Relaxed point defects in K2PdSe2 (Immm)

Each is one defect in a periodic cell, named by the atoms that it adds and removes. Nearby atoms may have rearranged, and its site needn't be the most stable one. Unless it was free, the lattice is the bulk crystal's, which may come from another functional.

One Se vacancy (K20Pd10Se19, charge +2), relaxed in r2SCAN:
49
Lattice="4.8397 3.7153 9.424 -9.6793 0 7.5392 -4.8397 -11.1459 1.8848" pbc="T T T"
Se -4.844 -5.458 3.756
K -1.912 -3.749 3.753
Se -4.846 -2.167 3.758
Pd 0.001 -0.041 3.767
Pd -4.841 -3.797 5.646
Se 0.011 -1.601 5.601
K -6.671 0.011 5.616
K -6.797 -7.31 5.731
K -2.901 -7.309 5.714
K -2.994 0 5.668
Se -4.846 -9.533 7.449
Pd -9.67 -7.413 7.547
K -1.929 -3.739 7.53
Se -4.844 -2.128 7.506
Pd -9.675 -0.013 7.549
Pd 0.003 -0.041 7.497
Se -4.841 -5.383 7.572
K -7.772 -3.731 7.556
K -12.556 -7.311 9.348
Se -9.712 -9.04 9.441
K -2.994 -7.44 9.443
Se -9.654 -5.784 9.433
Pd -4.834 -3.72 9.429
Se -0.012 -1.678 9.356
Se -9.717 -1.586 9.417
K -6.681 -0.088 9.402
K -2.965 0.008 9.41
K 2.945 -0.02 9.435
Se -0.005 1.558 9.418
K -6.736 -7.452 9.456
Se -0.008 -5.789 9.535
K -1.97 -3.601 11.246
Pd -9.691 -7.399 11.325
Se -4.797 -5.337 11.329
K -7.756 -3.748 11.289
Se -4.865 -2.061 11.305
Pd -0.006 -0.089 11.29
Se -9.715 -9.019 13.224
K -3.041 -7.515 13.211
K -6.726 -7.438 13.185
Se -9.652 -5.761 13.22
Pd -4.824 -3.684 13.197
K -6.711 0.004 13.201
K -2.928 -0.027 13.179
Pd -9.667 -7.391 15.103
Se -4.797 -5.327 15.069
K -7.737 -3.748 15.067
Se -4.87 -2.046 15.089
Se -4.819 2.173 15.106

One Pd vacancy (K20Pd9Se20, charge -2), relaxed in r2SCAN:
49
Lattice="4.8397 3.7153 9.424 -9.6793 0 7.5392 -4.8397 -11.1459 1.8848" pbc="T T T"
Se -4.836 -5.334 3.785
K -1.899 -3.765 3.802
Se -4.843 -2.035 3.832
Pd -0.013 0.038 3.884
Se -4.83 -9.338 4.02
K -2.952 0.02 5.632
K -6.746 -7.384 5.726
Pd -4.866 -3.702 5.681
K -6.951 -0.015 5.672
K -2.914 -7.39 5.75
Se -0.037 -1.618 5.751
Pd -9.696 -7.487 7.49
K -1.918 -3.678 7.512
K -7.875 -3.606 7.528
Se -4.873 -5.353 7.555
Se -4.902 -2.053 7.562
Pd 0.008 0.024 7.626
Se -4.84 -9.467 7.666
Se -0.001 -5.687 9.167
Se -9.697 -5.813 9.331
Se -9.722 -9.141 9.36
K -12.677 -7.532 9.43
Pd -4.84 -3.718 9.421
K -6.95 0.017 9.368
K -2.937 -0.006 9.391
K 2.997 0.1 9.416
K -2.73 -7.451 9.477
K -6.743 -7.428 9.454
Se 0.017 -1.62 9.512
Se 0.041 1.707 9.485
Se -9.68 -1.746 9.677
Pd -9.688 -7.457 11.218
Se -4.841 2.034 11.177
Se -4.779 -5.381 11.283
K -7.763 -3.756 11.331
K -1.805 -3.828 11.315
Se -4.808 -2.082 11.288
Pd 0.015 0.052 11.355
Se -9.644 -5.815 13.092
K -6.766 -0.044 13.094
K -2.935 -0.05 13.117
K -6.73 -7.455 13.214
K -2.73 -7.419 13.174
Pd -4.814 -3.733 13.163
Se -4.851 1.905 14.825
Pd -9.669 -7.471 14.96
Se -4.838 -5.4 15.013
K -7.782 -3.668 15.042
Se -4.845 -2.101 15.06

One Pd vacancy (K20Pd9Se20, charge -1, atomic moments summing to 0.7 μB), loosely relaxed in r2SCAN:
49
Lattice="4.8397 3.7153 9.424 -9.6793 0 7.5392 -4.8397 -11.1459 1.8848" pbc="T T T"
Se -4.831 -5.333 3.764
K -1.905 -3.774 3.804
Se -4.836 -2.055 3.801
Pd -0.008 0.005 3.758
Se -4.83 -9.334 3.987
K -2.97 0.019 5.639
K -6.757 -7.369 5.714
K -2.916 -7.37 5.738
Pd -4.857 -3.707 5.667
Se -0.041 -1.627 5.678
K -6.884 -0.012 5.668
Pd -9.694 -7.471 7.528
K -7.834 -3.675 7.528
K -1.931 -3.658 7.522
Se -4.842 -9.503 7.572
Se -4.86 -5.353 7.551
Se -4.895 -2.062 7.553
Pd -0.004 0.011 7.553
Se 0 -5.665 9.238
Se -9.713 -9.113 9.412
K -12.651 -7.465 9.432
K -6.733 -7.444 9.435
Se -9.68 -5.816 9.388
Pd -4.841 -3.718 9.421
K -6.886 0.018 9.374
K -2.948 0.01 9.409
K 2.97 0.032 9.413
Se 0.032 1.679 9.432
K -2.794 -7.451 9.471
Se -0.001 -1.618 9.456
Se -9.681 -1.77 9.606
Pd -9.678 -7.445 11.291
Se -4.786 -5.372 11.292
K -7.75 -3.778 11.321
K -1.847 -3.758 11.317
Se -4.821 -2.081 11.292
Pd 0.014 0.037 11.316
Se -4.839 2.069 11.272
K -6.765 -0.064 13.107
K -2.924 -0.065 13.13
K -6.71 -7.454 13.205
K -2.796 -7.421 13.177
Se -9.639 -5.808 13.166
Pd -4.824 -3.726 13.178
Se -4.85 1.9 14.858
Se -4.845 -5.379 15.043
K -7.776 -3.66 15.041
Pd -9.672 -7.439 15.086
Se -4.85 -2.1 15.081

One interstitial Se atom (K20Pd10Se21, charge -2), loosely relaxed in r2SCAN:
51
Lattice="4.8397 3.7153 9.424 -9.6793 0 7.5392 -4.8397 -11.1459 1.8848" pbc="T T T"
Pd -0.02 0.001 0.154
Se -4.81 -5.32 3.745
Se -4.897 -2.005 3.738
Se -4.825 -9.457 3.887
K -1.971 -3.553 3.915
Pd -0.005 0.032 3.861
K -6.842 -0.026 5.492
K -2.93 -0.025 5.5
K -2.711 -7.312 5.597
Pd -4.85 -3.662 5.611
K -6.716 -7.444 5.679
Se -0.007 -1.607 5.746
Pd -9.659 -7.582 7.206
Se -4.858 -5.333 7.449
K -7.716 -3.536 7.484
Se -4.857 -2.007 7.484
Se -4.86 -9.449 7.607
Pd -0.049 0.056 7.594
K -1.988 -3.525 7.76
Se -9.718 -5.659 8.624
Se -9.716 -9.297 9.01
Pd -4.864 -3.699 9.331
K -7.018 -7.377 9.43
K -2.97 -7.378 9.352
K -6.755 0.023 9.407
K -2.992 0.051 9.39
K 2.797 0.225 9.448
Se -0.117 1.73 9.444
K -12.389 -7.379 9.536
Se -0.017 -1.587 9.479
Se -9.701 -1.661 9.571
Se -0.015 -5.723 9.672
Se -4.877 -5.407 11.125
Se -9.7 -5.972 11.2
Se -4.799 -2.056 11.205
Pd -9.725 -8.47 11.318
Pd -0.037 0.066 11.313
K -1.896 -3.699 11.398
K -7.715 -3.557 11.427
Se -4.885 1.959 11.753
K -7.048 -7.318 13.048
Pd -4.821 -3.785 13.02
K -2.949 -7.422 13.074
K -2.909 -0.046 13.215
K -6.781 -0.044 13.285
Se -9.702 -5.505 13.863
Se -4.86 -5.518 14.789
Se -4.77 -2.136 14.846
K -7.701 -3.556 15.308
Se -4.911 2.041 15.252
Pd -9.732 -7.389 15.356

One interstitial Se atom (K20Pd10Se21, charge -1, atomic moments summing to 0.8 μB), loosely relaxed in r2SCAN:
51
Lattice="4.8397 3.7153 9.424 -9.6793 0 7.5392 -4.8397 -11.1459 1.8848" pbc="T T T"
Pd -0.018 0.005 0.151
Se -4.807 -5.311 3.749
Se -4.883 -2.006 3.736
Se -4.811 -9.457 3.875
K -1.961 -3.582 3.895
Pd -0.001 0.036 3.853
K -6.827 -0.031 5.504
K -2.919 -0.021 5.503
K -2.777 -7.322 5.642
Pd -4.844 -3.655 5.615
K -6.71 -7.437 5.662
Se -0.007 -1.608 5.727
Pd -9.654 -7.524 7.218
Se -4.853 -5.32 7.458
K -7.71 -3.554 7.471
Se -4.853 -1.996 7.483
Se -4.857 -9.452 7.603
Pd -0.051 0.05 7.586
K -1.985 -3.536 7.737
Se -9.725 -5.64 8.685
Se -9.715 -9.24 8.995
Pd -4.869 -3.681 9.335
K -6.953 -7.366 9.393
K -2.982 -7.376 9.375
K -6.789 -0.037 9.408
K -2.956 -0.007 9.39
K 2.784 0.226 9.442
Se -0.13 1.722 9.438
K -12.461 -7.366 9.505
Se -0.023 -1.591 9.475
Se -9.707 -1.652 9.562
Se -0.013 -5.733 9.664
Se -4.889 -5.379 11.138
Se -9.706 -6.118 11.241
Se -4.821 -2.04 11.211
Pd -9.726 -8.528 11.298
Pd -0.038 0.065 11.311
K -1.906 -3.695 11.394
K -7.74 -3.598 11.404
Se -4.884 2 11.74
Pd -4.829 -3.755 13.027
K -2.95 -7.412 13.082
K -6.978 -7.332 13.083
K -2.901 -0.029 13.212
K -6.787 -0.031 13.283
Se -9.69 -5.53 13.855
Se -4.847 -5.474 14.809
Se -4.765 -2.104 14.86
K -7.699 -3.532 15.276
Se -4.911 2.047 15.27
Pd -9.728 -7.39 15.371

One interstitial K atom (K21Pd10Se20, charge +1), relaxed in r2SCAN:
51
Lattice="4.8397 3.7153 9.424 -9.6793 0 7.5392 -4.8397 -11.1459 1.8848" pbc="T T T"
K -2.174 -5.216 3.742
Se -4.757 -9.503 3.783
Se -5.186 -5.416 3.767
K -2.174 -2.304 3.752
Se -5.18 -2.106 3.773
Pd 0.1 0.013 3.792
Pd -4.885 -3.757 5.617
K -6.729 -7.481 5.698
Se 0.114 -1.624 5.706
K -6.743 -0.034 5.662
Se 0.035 1.604 5.723
K -2.912 -7.69 5.815
K -2.926 0.183 5.786
Pd -9.623 -7.521 7.521
Se -4.715 -5.385 7.487
K -7.681 -3.752 7.51
K -1.804 -3.725 7.54
Se -4.702 -2.099 7.474
Pd -9.628 0.005 7.534
Pd 0.103 -0.018 7.607
K -12.603 -7.713 9.255
Se -9.634 -9.121 9.444
K -6.64 -7.457 9.435
K -2.908 -7.464 9.431
Se -9.523 -5.873 9.375
Se -0.012 -5.848 9.38
Pd -4.78 -3.731 9.366
Se -9.527 -1.607 9.402
K -6.624 -0.072 9.394
Se 0.144 -1.674 9.474
K -2.846 -0.065 9.47
Se 0.133 1.609 9.5
Se -4.854 -5.357 11.238
K -1.901 -3.746 11.234
Pd -9.594 -7.491 11.306
K -7.776 -3.741 11.3
Se -4.836 -2.126 11.283
Se -4.803 2.012 11.284
Pd -0.05 -0.042 11.352
K -2.912 -7.182 13.028
K -6.702 -7.452 13.141
Se -9.562 -5.872 13.236
Pd -4.82 -3.765 13.166
K -6.677 -0.059 13.218
K -3.108 -0.055 13.212
Se -4.82 -5.424 15.046
K -7.719 -3.748 15.044
Pd -9.643 -7.522 15.085
Se -4.805 -2.161 15.087
Se -4.841 2.038 15.117
K -6.627 -0.044 16.968

One interstitial Pd atom (K20Pd11Se20, charge +2), relaxed in r2SCAN:
51
Lattice="4.8397 3.7153 9.424 -9.6793 0 7.5392 -4.8397 -11.1459 1.8848" pbc="T T T"
Pd -1.902 -5.751 3.736
Se -4.849 -9.492 3.758
Se -4.309 -5.242 3.792
K -1.904 -2.845 3.751
Se -4.907 -2.008 3.788
Pd 0.035 0.032 3.775
K -6.755 -0.009 5.649
K -6.706 -7.436 5.658
Pd -4.747 -3.68 5.652
Se 0.127 -1.571 5.708
K -2.946 0.047 5.691
K -2.994 -7.743 5.825
Pd -9.697 -7.456 7.548
Se -4.822 -5.342 7.515
K -7.762 -3.708 7.526
K -1.895 -3.699 7.499
Se -4.855 -2.084 7.541
Se -4.893 -9.529 7.6
Pd 0.028 0.015 7.602
K -12.69 -7.752 9.223
Se -0.097 -5.815 9.311
Se -9.631 -9.112 9.404
K -6.702 -7.412 9.417
Se -9.784 -5.841 9.44
Pd -4.848 -3.709 9.421
Se -9.55 -1.554 9.354
K -2.9 -0.066 9.418
K -6.674 -0.015 9.434
K -2.986 -7.437 9.453
Se 0.059 -1.635 9.481
K 2.963 -0.007 9.451
Se -0.041 1.641 9.482
Pd -9.627 -7.521 11.3
Se -4.881 -5.327 11.303
K -7.81 -3.671 11.299
K -1.89 -3.739 11.257
Se -4.808 -2.081 11.32
Se -4.753 1.994 11.288
Pd 0.112 0.028 11.355
K -2.957 -7.32 13.141
K -6.722 -7.409 13.213
Se -9.85 -5.866 13.155
Pd -4.831 -3.707 13.196
K -6.671 -0.013 13.234
K -2.875 -0.038 13.209
Pd -9.749 -7.488 15.027
Se -4.838 -5.339 15.078
K -7.775 -3.673 15.061
Se -4.805 -2.089 15.108
Se -4.823 2.093 15.061
Pd -9.67 -7.381 18.798

One interstitial Pd atom (K20Pd11Se20, charge +1, atomic moments summing to 0.8 μB), relaxed in r2SCAN:
51
Lattice="4.8397 3.7153 9.424 -9.6793 0 7.5392 -4.8397 -11.1459 1.8848" pbc="T T T"
Pd -1.929 -5.717 3.732
K -1.931 -2.845 3.749
Se -4.852 -9.488 3.76
Se -4.378 -5.276 3.79
Se -4.924 -2.013 3.787
Pd 0.039 0.029 3.773
K -6.76 -0.015 5.646
K -6.703 -7.421 5.652
Pd -4.762 -3.681 5.655
Se 0.119 -1.584 5.702
K -2.944 0.048 5.692
K -2.977 -7.726 5.816
Pd -9.679 -7.455 7.548
Se -4.824 -5.342 7.52
K -7.753 -3.707 7.53
K -1.903 -3.714 7.478
Se -4.853 -2.067 7.549
Se -4.882 -9.525 7.592
Pd 0.032 0.014 7.593
K -12.667 -7.731 9.229
Se -0.089 -5.808 9.319
Se -9.634 -9.127 9.396
K -6.714 -7.416 9.419
K -2.979 -7.44 9.45
Pd -4.84 -3.707 9.422
Se -9.558 -1.56 9.357
K -6.677 -0.006 9.432
K -2.894 -0.046 9.419
Se -9.745 -5.838 9.458
Se 0.055 -1.634 9.471
K 2.96 -0.018 9.474
Se -0.031 1.656 9.466
Pd -9.616 -7.534 11.305
Pd 0.008 -7.384 11.262
Se -4.871 -5.333 11.307
K -7.802 -3.688 11.299
K -1.882 -3.723 11.26
Se -4.807 -2.079 11.319
Pd 0.097 0.031 11.348
Se -4.759 1.982 11.307
K -2.96 -7.322 13.141
Se -9.817 -5.858 13.143
K -6.736 -7.416 13.206
Pd -4.828 -3.706 13.2
K -6.675 -0.016 13.237
K -2.874 -0.044 13.211
Pd -9.737 -7.486 15.033
Se -4.836 -5.345 15.075
K -7.768 -3.685 15.062
Se -4.805 -2.078 15.111
Se -4.831 2.082 15.071

Se in place of one K atom (K19Pd10Se21, charge +1), relaxed in r2SCAN:
50
Lattice="4.8397 3.7153 9.424 -9.6793 0 7.5392 -4.8397 -11.1459 1.8848" pbc="T T T"
Pd -4.851 -11.059 1.971
K -1.908 -3.796 3.729
Se -4.857 -2.101 3.769
Pd -0.023 -0.097 3.814
Se -4.85 -9.538 3.915
Se -4.889 -5.313 3.888
K -2.878 -7.375 5.363
Se 0.028 -1.774 5.643
Pd -4.865 -3.666 5.713
K -2.964 -0.048 5.67
K -6.722 0.108 5.7
Se -0.011 1.461 5.747
K -6.726 -7.454 5.789
Pd -9.666 -7.435 7.55
K -7.762 -3.697 7.525
K -1.965 -3.732 7.487
Se -4.833 -5.344 7.557
Se -4.849 -2.024 7.605
Pd 0.083 -0.21 7.559
Se -9.666 -9.042 9.443
K -3.048 -7.498 9.383
K -6.744 -7.431 9.444
Se -9.66 -5.814 9.425
Pd -4.816 -3.704 9.447
Se -9.698 -1.63 9.387
K 2.966 -0.123 9.439
K -6.74 0.098 9.443
Se 0.004 1.482 9.421
K -3.044 0.08 9.473
Se -0.176 -5.717 9.557
Se -0.168 -1.732 9.552
Se 1.126 -3.719 10.228
K -7.728 -3.717 11.196
Pd -9.642 -7.408 11.313
Se -4.814 -5.362 11.31
Se -4.827 -2.063 11.333
Pd -0.01 -0.086 11.391
K -1.945 -3.72 11.572
K -2.957 -7.456 13.192
K -6.669 -7.428 13.162
Se -9.593 -5.727 13.167
Pd -4.786 -3.72 13.204
K -6.695 -0.011 13.192
Se -9.655 -8.943 13.302
K -2.968 0.037 13.254
K -7.584 -3.731 14.781
Pd -9.594 -7.249 15.1
Se -4.77 -5.375 15.077
Se -4.772 -2.072 15.083
Se -4.872 2.223 15.096

Se in place of one K atom (K19Pd10Se21, charge -1), loosely relaxed in r2SCAN:
50
Lattice="4.8397 3.7153 9.424 -9.6793 0 7.5392 -4.8397 -11.1459 1.8848" pbc="T T T"
Pd -0.068 -0.187 0.083
Se -4.894 -9.643 3.812
Se -4.881 -5.212 3.83
K -1.908 -3.787 3.834
Pd -0.014 -0.104 3.817
Se -4.859 -1.914 3.961
K -2.895 -7.433 5.227
K -6.662 -7.422 5.722
Pd -4.839 -3.635 5.74
K -2.885 0.022 5.724
Se 0.048 -1.689 5.761
Se -4.781 -9.528 7.496
Pd -9.6 -7.422 7.545
K -7.741 -3.701 7.546
K -11.612 -10.935 7.623
Se -4.785 -5.345 7.553
Se -4.812 -2.029 7.642
Pd 0.05 0.055 7.562
K -1.835 -3.761 7.653
Se -9.594 -9.039 9.419
K -3.003 -7.516 9.351
K -6.691 -7.406 9.408
Se -9.56 -5.799 9.441
K -6.795 0.026 9.4
K -3.053 0.094 9.442
Se -0.021 1.727 9.428
Se -0.154 -6.052 9.516
Pd -4.81 -3.719 9.466
Se -9.717 -1.798 9.521
K 2.905 -0.234 9.509
Se -0.241 -1.335 9.588
Se 0.749 -3.568 9.881
Pd -9.603 -7.434 11.304
Se -4.823 -5.378 11.333
K -7.756 -3.754 11.286
Se -4.84 -2.075 11.337
Se -4.858 2.025 11.262
Pd -0.034 0.227 11.433
K -1.914 -3.755 11.531
K -6.736 -7.463 13.235
K -2.952 -7.504 13.222
Se -9.638 -5.82 13.236
Pd -4.747 -3.719 13.207
K -6.712 -0.003 13.181
K -2.94 0.063 13.207
K -7.54 -3.778 14.738
Pd -9.68 -7.543 15.087
Se -4.715 -5.366 15.08
Se -4.731 -2.062 15.078
Se -4.881 1.974 15.102

Se in place of one K atom (K19Pd10Se21, charge -3), relaxed in r2SCAN:
50
Lattice="4.8397 3.7153 9.424 -9.6793 0 7.5392 -4.8397 -11.1459 1.8848" pbc="T T T"
Se -3.658 -7.425 1.876
Pd -0.06 -0.143 3.734
Se -4.87 -9.654 3.758
Se -4.825 -5.206 3.799
K -1.882 -3.813 3.757
Se -4.88 -1.97 3.803
K -2.872 -7.456 5.167
K -6.675 -7.389 5.603
Pd -4.877 -3.577 5.696
K -2.839 -0.025 5.651
K -6.745 0.092 5.724
Se 0.007 -1.726 5.811
Se -4.808 -9.45 7.346
Pd -9.531 -7.407 7.537
Se -4.812 -5.306 7.53
K -7.729 -3.688 7.542
K -1.872 -3.748 7.565
Pd -0.023 0.111 7.562
Se -4.823 -1.936 7.66
K -2.961 -7.497 9.271
K -6.783 0.134 9.324
Se -9.451 -9.065 9.368
K -6.598 -7.451 9.364
Se -0.003 -5.948 9.401
Se -9.428 -5.786 9.436
Pd -4.842 -3.678 9.436
Se -9.727 -1.783 9.4
Se 0.022 -1.511 9.445
K -2.889 0.027 9.423
Se 0.019 1.748 9.442
K 2.942 -0.155 9.482
Se -4.825 1.948 11.188
Pd -9.55 -7.46 11.278
Se -4.841 -5.355 11.301
K -1.924 -3.716 11.297
Se -4.867 -2.05 11.342
Pd -0.021 0.12 11.324
K -7.796 -3.691 11.453
K -6.775 -7.408 13.2
K -2.951 -7.449 13.183
Se -9.67 -5.833 13.204
Pd -4.833 -3.712 13.203
K -6.827 0 13.165
K -2.958 0.049 13.173
Pd -9.735 -7.568 15.038
Se -4.791 -5.356 15.082
Se -4.797 -2.049 15.062
Se -4.89 1.965 15.06
K -7.728 -3.725 15.554
Pd -4.902 3.585 16.954

Se in place of one K atom (K19Pd10Se21, charge -2, atomic moments summing to 0.8 μB), loosely relaxed in r2SCAN:
50
Lattice="4.8397 3.7153 9.424 -9.6793 0 7.5392 -4.8397 -11.1459 1.8848" pbc="T T T"
K -1.954 -4.013 3.618
Se -4.899 -9.639 3.77
Pd -0.026 -0.12 3.759
Se -5.033 -5.2 3.916
Se -4.947 -1.946 3.879
K -2.947 -7.436 5.158
K -6.753 -7.422 5.692
Pd -4.916 -3.576 5.75
Se -0.022 -1.751 5.666
K -2.882 -0.022 5.662
Se -4.821 -9.52 7.404
Se -4.81 -5.306 7.547
K -7.731 -3.686 7.524
K -1.909 -3.734 7.534
K -11.658 -10.934 7.642
Pd -9.569 -7.416 7.561
Pd 0.072 -0.012 7.562
Se -4.798 -1.958 7.652
K -2.994 -7.523 9.314
Se -9.495 -9.062 9.41
K -6.562 -7.497 9.4
Se -0.118 -5.932 9.371
Se -9.282 -5.8 9.448
Se -9.705 -1.76 9.419
K -6.779 0.044 9.389
Pd 4.746 3.603 9.41
Pd -4.784 -3.684 9.458
K -2.916 0.038 9.454
Se 0.02 1.674 9.485
Se -0.002 -1.594 9.66
Se 1.677 -2.978 10.699
Se -4.895 2.001 11.23
Pd -9.555 -7.446 11.287
Se -4.756 -5.359 11.311
K -1.654 -3.782 11.37
K -7.722 -3.714 11.384
Se -4.771 -2.073 11.352
Pd -0.106 0.124 11.424
K -2.971 -7.489 13.221
K -6.769 -7.417 13.189
Se -9.705 -5.841 13.222
Pd -4.795 -3.725 13.213
K -6.799 -0.043 13.184
K -3.037 0.083 13.204
Pd -9.78 -7.555 15.05
Se -4.846 -5.364 15.096
Se -4.818 -2.066 15.074
Se -4.922 1.969 15.063
K -7.774 -3.773 15.172
K -6.685 -0.186 17.029

K in place of one Se atom (K21Pd10Se19, charge +1), relaxed in r2SCAN:
50
Lattice="4.8397 3.7153 9.424 -9.6793 0 7.5392 -4.8397 -11.1459 1.8848" pbc="T T T"
Se -4.831 -5.531 3.731
Pd -0.032 -0.256 3.665
K -4.701 -8.831 3.76
K -1.885 -3.775 3.786
Se -4.858 -2.212 3.778
K -2.946 -0.007 5.632
Pd -4.834 -3.853 5.651
Se -0.029 -1.691 5.709
K -6.756 -0.016 5.657
K -6.89 -7.192 5.883
K -2.771 -7.173 5.937
Se -4.861 -9.474 7.283
Pd -0.03 0.072 7.418
K -1.863 -3.769 7.532
K -7.786 -3.72 7.515
Se -4.817 -2.161 7.478
Pd -9.673 -7.457 7.558
Se -4.834 -5.384 7.622
Pd -9.692 -0.263 7.62
K -12.472 -7.115 9.103
Se -0.028 -1.573 9.269
Se -9.587 -5.799 9.433
Pd -4.853 -3.713 9.442
Se -9.693 -1.819 9.414
K -6.688 -0.2 9.392
K -2.989 0.048 9.398
K 2.94 0.021 9.351
Se -0.031 1.609 9.44
Se -9.751 -9.073 9.467
K -6.715 -7.506 9.474
K -2.916 -7.497 9.503
Se 0.018 -5.782 9.649
K -2.029 -3.475 11.029
Pd -9.693 -7.415 11.338
Se -4.775 -5.351 11.332
K -7.752 -3.753 11.336
Se -4.874 -2.057 11.328
Pd -0.012 -0.087 11.264
K 1.832 3.544 11.356
K -6.807 -0.016 13.144
Se -9.738 -9.017 13.24
K -6.734 -7.461 13.232
Se -9.593 -5.772 13.231
Pd -4.818 -3.711 13.207
K -2.962 -0.042 13.173
Se -4.845 1.99 14.987
Se -4.803 -5.364 15.07
K -7.778 -3.796 15.052
Se -4.915 -2.082 15.106
Pd -9.653 -7.397 15.169

K in place of one Se atom (K21Pd10Se19, charge +3), relaxed in r2SCAN:
50
Lattice="4.8397 3.7153 9.424 -9.6793 0 7.5392 -4.8397 -11.1459 1.8848" pbc="T T T"
Se -4.848 -5.57 3.744
K -4.903 -8.896 3.775
K -1.923 -3.807 3.796
Se -4.853 -2.254 3.784
Pd 0.057 -0.311 3.76
K -6.642 0.006 5.608
Pd -4.838 -3.884 5.659
Se 0.072 -1.671 5.725
K -2.97 -0.031 5.663
K -6.9 -7.138 5.908
K -2.775 -7.147 5.886
Se -4.856 -9.595 7.285
Pd -9.658 -7.388 7.547
K -1.908 -3.774 7.542
K -7.779 -3.725 7.522
Se -4.828 -2.183 7.474
Pd -9.593 -0.307 7.524
Pd -0.001 0.018 7.482
Se -4.825 -5.409 7.637
K -12.465 -7.127 9.16
Se -0.049 -1.634 9.291
Se -9.614 -5.739 9.415
Pd -4.855 -3.725 9.441
Se -9.902 -1.732 9.41
K -6.65 -0.193 9.354
K 2.914 -0.03 9.354
K -3.004 0.057 9.392
Se -9.736 -9 9.455
K -6.725 -7.478 9.505
K -2.969 -7.53 9.497
Se -0.039 1.559 9.454
Se -0.003 -5.878 9.673
K -2.07 -3.426 11.042
Pd -9.683 -7.34 11.321
Se -4.75 -5.336 11.342
K -7.738 -3.768 11.308
Se -4.913 -2.054 11.308
Pd -0.019 -0.135 11.284
K 1.69 3.555 11.371
K -2.931 -0.064 13.135
Se -9.726 -8.963 13.199
K -6.722 -7.44 13.216
Se -9.583 -5.722 13.234
Pd -4.799 -3.683 13.198
K -6.715 0.005 13.157
Se -4.751 2.066 14.966
Pd -9.626 -7.373 15.107
Se -4.756 -5.316 15.078
K -7.72 -3.803 15.078
Se -4.922 -2.041 15.075

K in place of one Se atom (K21Pd10Se19, charge -1), relaxed in r2SCAN:
50
Lattice="4.8397 3.7153 9.424 -9.6793 0 7.5392 -4.8397 -11.1459 1.8848" pbc="T T T"
K -4.779 -9.022 3.771
Se -4.806 -5.59 3.791
K -1.843 -3.624 3.759
Se -4.847 -2.142 3.848
Pd -0.048 -0.079 3.923
Pd -4.835 -3.853 5.668
K -6.797 -0.043 5.662
K -2.904 -0.012 5.657
K -6.871 -7.204 5.914
K -2.785 -7.214 5.937
Se -0.039 -1.784 5.916
Se -4.878 -9.39 7.503
Pd -9.666 -7.42 7.534
K -1.898 -3.813 7.549
K -7.854 -3.567 7.509
Se -4.831 -2.155 7.512
Pd -0.022 0.089 7.519
Se -4.859 -5.397 7.637
K -12.465 -7.145 9.158
Se -9.734 -9.085 9.403
Se -9.604 -5.713 9.37
Se -0.001 -1.587 9.361
Se -9.679 -1.523 9.434
K -6.699 -0.125 9.374
K -2.952 0.052 9.375
K 2.978 0.15 9.369
K -6.739 -7.454 9.534
K -2.877 -7.512 9.529
Se 0.02 -5.753 9.45
Pd -4.866 -3.722 9.46
Se -0.029 1.643 9.513
K -2.009 -3.513 11.046
Pd -9.699 -7.389 11.249
K -7.815 -3.613 11.308
Se -4.863 -2.029 11.299
Se -4.788 -5.357 11.356
Pd 0.01 -0.09 11.361
K 1.857 3.577 11.377
Se -9.741 -9.025 13.121
Se -9.611 -5.736 13.144
K -6.867 -0.061 13.107
K -2.908 -0.075 13.113
K -6.75 -7.447 13.245
Pd -4.802 -3.677 13.194
Se -4.853 1.882 14.772
Pd -9.649 -7.396 15.058
Se -4.782 -5.346 15.06
K -7.75 -3.805 15.067
Se -4.889 -2.033 15.094
Pd -4.834 3.611 16.833

K in place of one Se atom (K21Pd10Se19, charge +2, atomic moments summing to 0.7 μB), relaxed in r2SCAN:
50
Lattice="4.8397 3.7153 9.424 -9.6793 0 7.5392 -4.8397 -11.1459 1.8848" pbc="T T T"
Se -4.844 -5.549 3.734
Pd -0.001 -0.236 3.691
K -4.998 -8.832 3.757
K -1.898 -3.8 3.779
Se -4.864 -2.24 3.773
K -6.699 -0.006 5.632
K -2.97 -0.007 5.649
Pd -4.832 -3.868 5.653
Se -0.009 -1.666 5.669
K -2.776 -7.184 5.889
K -6.907 -7.129 5.927
Se -4.853 -9.521 7.274
Pd -0.017 0.034 7.431
K -1.879 -3.775 7.523
K -7.77 -3.731 7.527
Se -4.819 -2.17 7.474
Pd -9.667 -7.438 7.555
Se -4.81 -5.393 7.629
Pd -9.665 -0.235 7.597
K -12.461 -7.142 9.157
Se -0.013 -1.613 9.262
Se -9.587 -5.795 9.434
Pd -4.847 -3.715 9.441
Se -9.708 -1.811 9.415
K -6.667 -0.179 9.375
K -2.993 0.048 9.397
K 2.939 -0.011 9.368
Se -0.03 1.569 9.429
Se -9.729 -9.053 9.463
K -6.712 -7.492 9.495
K -2.946 -7.491 9.486
Se 0.017 -5.807 9.672
K -2.062 -3.405 11.005
Pd -9.682 -7.404 11.342
Se -4.741 -5.343 11.34
K -7.732 -3.778 11.322
Se -4.901 -2.049 11.321
Pd -0.014 -0.119 11.264
K 1.779 3.49 11.359
Se -9.717 -9.002 13.249
K -6.717 -7.444 13.216
Se -9.589 -5.762 13.241
Pd -4.804 -3.695 13.204
K -6.763 -0.009 13.161
K -2.957 -0.044 13.17
Se -4.827 2.051 15.021
Se -4.762 -5.349 15.064
K -7.738 -3.803 15.059
Se -4.922 -2.063 15.099
Pd -9.641 -7.389 15.154
